Relaxed surfaces of CuLiO2 (C2/m)

Miller indices refer to the conventional cell with roughly a = 5.7 Å, b = 2.7 Å, c = 5.6 Å, beta = 121.0°. A slab's termination, or an adsorbate's site, needn't be the most stable one. Unless it was free, the lattice is the bulk crystal's, which may come from another functional.

A (10-1) slab (6 Cu, 6 Li and 12 O atoms), relaxed in r2SCAN+U:
24
Lattice="2.6989 0 0 0 5.5438 0 0 0 27.2541" pbc="T T F"
O 0 2.959 7.201
Cu 1.349 4.181 7.38
Li 1.349 1.418 7.588
O 0 5.397 7.642
O 1.349 1.541 9.605
Cu 0 2.746 9.912
Li 0 5.509 9.935
O 1.349 3.939 10.252
O 0 0.13 12.039
Cu 1.349 1.318 12.39
Li 1.349 4.091 12.393
O 0 2.506 12.744
O 1.349 4.258 14.51
Li 0 2.672 14.861
Cu 0 5.445 14.864
O 1.349 1.09 15.215
O 0 2.824 17.002
Li 1.349 1.254 17.319
Cu 1.349 4.017 17.342
O 0 5.222 17.649
O 1.349 1.366 19.612
Li 0 5.345 19.666
Cu 0 2.583 19.874
O 1.349 3.805 20.053
